Relaxed surfaces of MnAl2O4 (Fd-3m)

Miller indices refer to the conventional cell with roughly a = 8.2 Å. A slab's termination, or an adsorbate's site, needn't be the most stable one. Unless it was free, the lattice is the bulk crystal's, which may come from another functional.

A (100) slab (24 Al, 12 Mn and 48 O atoms), relaxed in r2SCAN+U with the first 30 atoms held:
84
Lattice="5.8046 0 0 0 11.6091 0 0 0 26.5934" pbc="T T F"
Mn 2.902 1.451 11.244
Mn 2.902 7.256 11.244
O 0 3.094 12.135
O 0 5.613 12.135
O 0 8.899 12.135
O 0 11.417 12.135
Al 1.451 4.353 12.271
Al 4.353 4.353 12.271
Al 1.451 10.158 12.271
Al 4.353 10.158 12.271
O 2.902 3.094 12.406
O 2.902 5.613 12.406
O 2.902 8.899 12.406
O 2.902 11.417 12.406
Mn 0 1.451 13.297
Mn 0 7.256 13.297
O 1.643 4.353 14.187
O 4.161 4.353 14.187
O 1.643 10.158 14.187
O 4.161 10.158 14.187
Al 2.902 0 14.323
Al 2.902 2.902 14.323
Al 2.902 5.805 14.323
Al 2.902 8.707 14.323
O 1.643 1.451 14.459
O 4.161 1.451 14.459
O 1.643 7.256 14.459
O 4.161 7.256 14.459
Mn 0 4.353 15.349
Mn 0 10.158 15.349
Mn 0.755 10.158 7.575
O 2.166 0.025 7.701
O 2.166 8.682 7.7
O 3.05 2.522 8.074
O 3.049 6.185 8.074
O 0.145 2.617 8.237
O 0.145 6.09 8.237
Al 1.591 1.546 8.296
Al 1.591 7.16 8.295
O 5.187 8.734 8.298
O 5.187 11.582 8.298
Al 4.505 1.594 8.35
Al 4.505 7.113 8.35
Mn 3.351 10.158 8.627
Mn 2.965 4.353 8.984
O 1.247 1.386 10.09
O 1.247 7.32 10.09
O 4.597 1.522 10.179
Al 0.059 2.931 10.225
Al 0.059 5.776 10.225
O 4.597 7.185 10.179
Al 5.736 8.763 10.235
O 1.181 10.158 10.238
Al 5.736 11.553 10.235
O 1.337 4.353 10.327
O 4.583 4.353 10.292
O 4.425 10.158 10.424
O 2.902 2.751 16.247
O 2.903 5.956 16.247
O 2.902 0.221 16.308
Al 1.473 1.472 16.348
Al 4.332 1.472 16.348
Al 1.473 7.235 16.348
Al 4.332 7.235 16.348
O 2.902 8.485 16.308
O 0 0.22 16.424
O 0 8.487 16.424
O 0 2.687 16.48
O 0 6.02 16.48
Mn 2.902 4.353 17.603
Al 0 8.756 18.228
Al 0 11.561 18.228
O 1.255 1.37 18.334
O 4.549 1.37 18.334
Al 0 2.962 18.305
Al 0 5.746 18.305
O 1.255 7.337 18.334
O 4.55 7.337 18.334
Mn 2.902 0.003 18.427
Mn 2.902 8.706 18.426
O 1.174 4.354 18.563
O 4.63 4.354 18.563
O 1.238 10.158 18.561
O 4.566 10.158 18.561

A (100) slab (24 Al, 12 Mn and 48 O atoms), relaxed in r2SCAN+U:
84
Lattice="8.2089 0 0 0 8.2089 0 0 0 26.5934" pbc="T T F"
Mn 1.733 7.888 7.612
O 1.805 2.027 7.981
O 0.236 3.843 8.032
O 5.896 6.391 8.032
O 4.08 7.961 7.982
O 8.067 0.104 8.219
O 2.158 6.014 8.219
O 6.284 1.824 8.272
Al 8.152 2.062 8.304
Al 2.03 3.981 8.293
O 3.878 4.231 8.271
Al 4.115 6.099 8.304
Al 6.034 8.186 8.293
Mn 7.171 5.117 8.913
Mn 3.184 1.132 9.154
O 6.269 0.114 10.122
O 8.046 1.862 10.134
O 2.168 4.215 10.122
O 3.916 5.991 10.133
Al 6.143 2.072 10.173
Al 4.126 4.089 10.172
Al 2.005 6.125 10.205
Al 8.179 8.16 10.204
O 6.042 3.987 10.295
O 0.103 6.257 10.3
O 1.909 8.065 10.255
O 4.255 2.201 10.366
Mn 0.996 3.052 11.263
Mn 5.111 7.145 11.262
O 6.023 2.195 12.116
O 4.248 3.969 12.115
O 1.902 6.295 12.102
O 0.14 8.057 12.101
Al 6.162 4.107 12.223
Al 8.192 6.138 12.23
Al 2.048 8.207 12.23
Al 4.111 2.06 12.264
O 3.958 0.136 12.372
O 2.19 1.905 12.383
O 8.07 4.236 12.389
O 6.295 6.011 12.387
Mn 7.183 1.019 13.269
Mn 3.069 5.124 13.269
O 2.19 0.134 14.156
O 3.958 1.902 14.167
O 6.295 4.237 14.152
O 8.07 6.011 14.15
Al 2.048 2.041 14.309
Al 8.192 4.11 14.308
Al 6.162 6.14 14.316
Al 4.111 8.187 14.275
O 0.14 2.19 14.438
O 1.902 3.952 14.437
O 4.248 6.278 14.424
O 6.023 8.053 14.423
Mn 5.111 3.102 15.277
Mn 0.996 7.196 15.276
O 0.103 3.99 16.239
O 6.042 6.26 16.244
O 4.255 8.046 16.173
Al 8.179 2.088 16.335
O 1.909 2.182 16.283
Al 2.005 4.122 16.334
O 8.046 0.177 16.405
O 6.269 1.925 16.417
O 3.916 4.256 16.405
O 2.168 6.032 16.417
Al 4.126 6.158 16.367
Al 6.143 8.176 16.366
Mn 3.184 0.907 17.385
Mn 7.171 5.13 17.626
Al 6.034 2.062 18.246
Al 4.115 4.148 18.235
Al 2.03 6.267 18.246
Al 8.152 8.186 18.235
O 6.284 0.214 18.267
O 8.067 1.935 18.32
O 2.158 4.234 18.32
O 3.878 6.017 18.268
O 5.896 3.857 18.507
O 0.236 6.405 18.507
O 1.805 0.012 18.558
O 4.08 2.286 18.557
Mn 1.733 2.359 18.927

A (100) slab (12 Al, 6 Mn and 24 O atoms, net moment 1.6 μB), relaxed in r2SCAN+U with the first 14 atoms held:
42
Lattice="5.8046 0 0 0 5.8046 0 0 0 25.703" pbc="T T F"
Mn 4.353 2.902 11.244
O 0.192 0 12.135
O 2.71 0 12.135
Al 1.451 1.451 12.271
Al 1.451 4.353 12.271
O 0.192 2.902 12.406
O 2.71 2.902 12.406
Mn 4.353 0 13.297
O 1.451 1.643 14.187
O 1.451 4.161 14.187
Al 0 2.902 14.323
Al 2.902 2.902 14.323
O 4.353 1.643 14.459
O 4.353 4.161 14.459
Mn 1.451 0 7.022
O 3.164 2.902 8.033
O 5.543 2.902 8.033
O 3.108 0 8.221
O 5.599 0 8.221
Al 4.353 1.521 8.306
Al 4.353 4.284 8.306
Mn 1.451 2.902 9.062
O 4.353 1.23 10.114
O 4.353 4.575 10.114
Al 0.023 0 10.248
Al 2.88 0 10.248
O 1.451 1.266 10.314
O 1.451 4.539 10.314
Mn 1.451 0 15.331
O 3.04 2.902 16.269
O 5.667 2.902 16.269
O 3.126 0 16.358
O 5.581 0 16.358
Al 4.353 1.479 16.402
Al 4.353 4.325 16.402
Mn 1.451 2.902 17.632
Al 2.931 0 18.184
Al 5.775 0 18.184
O 4.353 1.229 18.246
O 4.353 4.575 18.246
O 1.451 1.172 18.343
O 1.451 4.632 18.343

A (311) slab (20 Al, 10 Mn and 40 O atoms), relaxed in r2SCAN+U with the first 26 atoms held:
70
Lattice="5.8046 0 0 -2.9023 9.6258 0 0 0 26.6554" pbc="T T F"
O 0.192 8.693 11.098
O 2.71 8.693 11.098
Al 4.353 0.438 11.594
O -0.192 1.808 12.09
O 3.094 1.808 12.09
O 1.451 6.795 12.172
O -1.451 6.679 12.418
Mn 1.451 4.813 12.522
Al 4.353 3.063 12.832
Al 0 7.876 12.832
Al 2.902 7.876 12.832
Mn 1.451 1.313 13.141
O 1.451 9.072 13.246
O -1.451 8.957 13.491
O -0.192 4.317 13.573
O 3.094 4.317 13.573
Al -1.451 5.688 14.069
O 4.353 2.419 14.647
O -0.192 7.058 14.565
O 3.094 7.058 14.565
O 1.451 2.303 14.893
Mn 4.353 0.438 14.997
Al 0 3.5 15.307
Al 2.902 3.5 15.307
Al -1.451 8.313 15.307
Mn 1.451 6.563 15.616
O 2.842 1.639 7.033
O -1.451 5.802 7.328
Mn 4.308 3.827 7.437
O 1.469 5.808 7.51
Al -0.045 6.801 7.996
Al 2.963 6.84 8.006
Mn 3.821 0.335 8.127
Al 1.711 2.356 8.101
O -1.42 8.04 8.216
O 0.232 3.323 8.425
O 1.444 8.089 8.471
O 2.801 3.61 8.775
Al 1.473 4.864 9.16
O 1.509 1.502 9.681
O 0.205 6.144 9.698
O 2.699 6.209 9.719
O 4.352 1.395 9.873
Mn -1.469 9.069 9.968
Al -0.016 2.561 10.367
Al 2.929 2.64 10.446
Al 1.452 7.454 10.413
O 1.381 3.782 10.739
Mn -1.454 5.659 10.745
O 4.374 3.678 10.994
O 4.331 4.707 15.722
O 1.448 4.567 15.876
O -2.706 9.569 15.946
O -0.224 9.598 15.934
Al 1.493 1.251 16.584
O 0.193 2.616 17.023
O 2.711 2.7 17.084
O -1.448 7.665 17.087
O 1.693 7.42 17.418
Al 1.384 3.956 17.643
Al 2.866 8.841 17.624
Mn -1.691 5.708 17.661
Mn 4.364 2.066 18.078
Al -0.109 8.728 18.116
O 1.38 0.294 18.198
O 4.325 0.132 18.264
O 0.027 4.922 18.312
O 2.432 5.087 18.612
Al 1.072 6.307 18.743
O 0.061 7.524 19.403

A (331) slab (24 Al, 12 Mn and 48 O atoms), relaxed in r2SCAN+U with the first 31 atoms held:
84
Lattice="5.8046 0 0 2.9023 12.6508 0 0 0 25.5968" pbc="T T F"
O 4.353 0.509 10.844
O 1.451 0.245 10.907
Mn 4.353 5.66 10.924
Al 4.353 10.986 11.159
Mn 1.451 3.662 11.395
O 4.353 9.077 11.412
O 7.256 8.812 11.474
O 3.094 2.531 11.661
O 5.613 2.531 11.661
Al 2.902 0.666 12.101
Al 5.805 0.666 12.101
Al 7.256 6.991 12.101
O 3.094 11.451 12.541
O 5.613 11.451 12.541
O 1.451 5.17 12.727
O 4.353 4.906 12.79
Mn 7.256 10.32 12.807
Al 4.353 2.996 13.042
O 4.353 1.087 13.295
Mn 4.353 8.323 13.278
O 1.451 0.823 13.358
O 2.71 7.192 13.544
O 5.997 7.192 13.544
Al 2.902 5.327 13.984
Al 5.805 5.327 13.984
Al 4.353 11.652 13.984
O 3.094 3.461 14.424
O 5.613 3.461 14.424
O 4.353 9.831 14.611
Mn 1.451 2.33 14.69
O 7.256 9.566 14.673
O 4.353 3.561 7.234
O 4.353 0.157 7.44
Al 4.353 1.809 7.671
Mn 4.353 6.931 7.661
O 4.353 11.76 7.68
O 2.821 5.797 8.048
O 5.885 5.797 8.048
Al 3.024 4.069 8.496
Al 5.683 4.069 8.496
Al 4.353 10.387 8.617
Mn 1.451 0.74 8.759
O 3.009 2.184 8.856
O 5.698 2.184 8.856
O 4.353 8.574 8.85
O 7.256 8.237 9.006
Al 7.256 6.384 9.133
Mn 7.256 11.755 9.075
O 1.451 4.319 9.439
O 4.353 4.09 9.759
O 3.024 10.527 9.856
O 5.682 10.527 9.856
Al 2.843 8.649 10.185
Al 5.864 8.649 10.185
Al 4.353 2.275 10.284
O 2.716 6.791 10.69
O 5.991 6.791 10.69
Al 7.256 7.63 14.827
Mn 4.353 0.117 14.978
O 1.451 5.743 15.234
O 4.353 5.477 15.326
O 3.093 11.793 15.498
O 5.614 11.793 15.498
Al 4.353 3.674 15.895
Al 2.961 9.96 15.879
Al 5.746 9.96 15.879
O 2.774 8.092 16.221
O 5.933 8.092 16.221
O 4.353 1.722 16.283
O 1.451 1.397 16.433
Mn 4.353 6.939 16.642
Al 4.353 12.172 16.967
O 4.353 10.334 17.133
O 2.985 3.587 17.25
O 5.722 3.587 17.25
Al 2.913 1.838 17.308
Al 5.793 1.838 17.308
Mn 1.451 4.998 17.285
O 7.256 9.987 17.283
Al 7.256 8.164 17.447
O 0.085 0.273 18.129
O 2.818 0.273 18.129
O 7.256 6.73 18.329
Mn 7.256 11.71 18.303
